Relaxed point defects in Mn2SiO5 (Pnnm)

Each is one defect in a periodic cell, named by the atoms that it adds and removes. Nearby atoms may have rearranged, and its site needn't be the most stable one. Unless it was free, the lattice is the bulk crystal's, which may come from another functional.

One O vacancy (Mn32O79Si16), relaxed in r2SCAN:
127
Lattice="0.0298 0 -11.4912 8.3272 -8.04 5.724 0 -16.08 0" pbc="T T T"
O 1.828 -14.726 -10.238
O 1.905 -6.768 -10.159
O 2.233 -11.056 -9.959
O 2.156 -3.001 -9.974
O 3.312 -16.989 -8.884
Mn 3.091 -14.971 -8.779
O 3.297 -8.861 -8.835
Si 2.117 -18.087 -8.705
Si 2.175 -10.064 -8.689
Mn 3.191 -6.943 -8.721
O 0.74 -1.077 -8.656
O 0.747 -9.221 -8.596
O 3.547 -5.116 -8.636
O 5.936 -13.118 -7.273
O 2.448 -10.944 -7.314
O 2.277 -2.804 -7.297
Mn 4.233 -20.138 -7.217
Mn 0.068 -16.066 -7.164
Mn 4.227 -11.998 -7.197
O 1.983 -14.886 -7.117
Mn 0.08 -8.065 -7.128
O 2.002 -6.949 -7.086
O 0.926 -12.829 -5.869
O 0.905 -4.818 -5.936
Mn 1.013 -2.909 -5.863
O 7.698 -23.045 -5.782
Si 2.104 -13.987 -5.798
O 3.509 -13.102 -5.78
Mn 1.032 -10.948 -5.783
Si 2.08 -5.978 -5.801
O 3.496 -5.12 -5.764
O 0.682 -1.074 -5.761
Mn 7.358 -21.219 -5.659
O 4.876 -19.013 -5.737
Si 6.29 -18.151 -5.698
O 7.687 -15.001 -5.73
Si 6.306 -10.069 -5.651
O 0.7 -9.118 -5.713
Mn 7.348 -13.167 -5.622
O 4.876 -10.869 -5.635
O 7.462 -19.31 -5.537
O 7.45 -11.266 -5.54
Mn 8.352 -24.102 -4.373
O 6.38 -17.19 -4.406
O 1.938 -14.834 -4.434
O 6.437 -9.098 -4.376
O 1.888 -6.775 -4.401
Mn 8.327 -16.128 -4.334
Mn 4.168 -12.013 -4.276
Mn 4.144 -3.998 -4.289
O 6.086 -21.359 -4.228
O 6.101 -13.329 -4.208
O 2.197 -10.924 -4.21
O 2.209 -2.917 -4.236
O 3.278 -16.872 -3.083
O 3.285 -8.81 -3.08
Si 2.105 -18.032 -2.95
Mn 3.192 -14.969 -2.981
Mn 3.181 -6.914 -2.96
O 7.688 -23.003 -2.869
O 4.835 -19.028 -2.867
O 7.688 -15.027 -2.856
O 3.542 -13.135 -2.914
O 4.854 -10.971 -2.867
Si 2.102 -9.947 -2.927
O 0.684 -9.089 -2.879
O 3.528 -5.086 -2.888
O 0.683 -1.109 -2.914
Mn 5.186 -17.2 -2.793
Si 6.277 -14.153 -2.815
Mn 5.203 -9.138 -2.79
Si 6.267 -6.082 -2.83
O 5.1 -15.301 -2.691
O 5.094 -7.24 -2.684
O 2.28 -2.761 -1.554
O 6.158 -21.199 -1.542
Mn 4.209 -20.111 -1.468
O 6.185 -13.183 -1.536
Mn 4.223 -12.078 -1.49
O 2.278 -10.761 -1.54
Mn 0.04 -16.078 -1.42
O 1.951 -15.001 -1.417
O 6.504 -9.275 -1.367
Mn 0.014 -8.004 -1.379
O 6.453 -17.324 -1.337
O 1.986 -6.946 -1.347
O 0.872 -12.83 -0.358
O 0.868 -4.822 -0.263
Si 2.04 -13.993 -0.163
O 3.468 -13.187 -0.118
Mn 0.992 -10.947 -0.145
O 4.865 -10.931 -0.078
Si 2.056 -5.969 -0.069
Mn 0.994 -2.906 -0.135
O 7.696 -23.038 -0.028
O 4.856 -19.001 0.02
O 7.685 -15.007 0
Si 6.271 -10.097 0.014
O 0.653 -9.112 0.014
O 3.466 -5.103 -0.03
O 0.668 -1.078 -0.016
Mn 7.336 -21.217 0.075
O 7.443 -19.307 0.134
Si 6.272 -18.138 0.053
Mn 7.331 -13.173 0.104
O 7.435 -11.273 0.185
O 6.352 -9.152 1.32
O 6.389 -17.191 1.35
Mn 8.284 -16.057 1.413
Mn 4.152 -12.076 1.435
Mn 8.296 -8.055 1.371
O 6.06 -21.361 1.518
O 5.998 -13.296 1.544
Mn 4.131 -4.012 1.463
O 7.647 -23.035 2.859
O 4.842 -19.063 2.881
O 7.611 -14.907 2.937
Si 6.154 -14.117 2.939
O 4.822 -10.994 2.929
Si 6.234 -6.093 2.911
Mn 5.13 -17.206 2.963
O 5.02 -15.282 3.044
Mn 5.19 -9.166 2.974
O 5.068 -7.26 3.053
O 6.137 -21.214 4.202
O 6.438 -17.338 4.402
O 6.452 -9.29 4.425
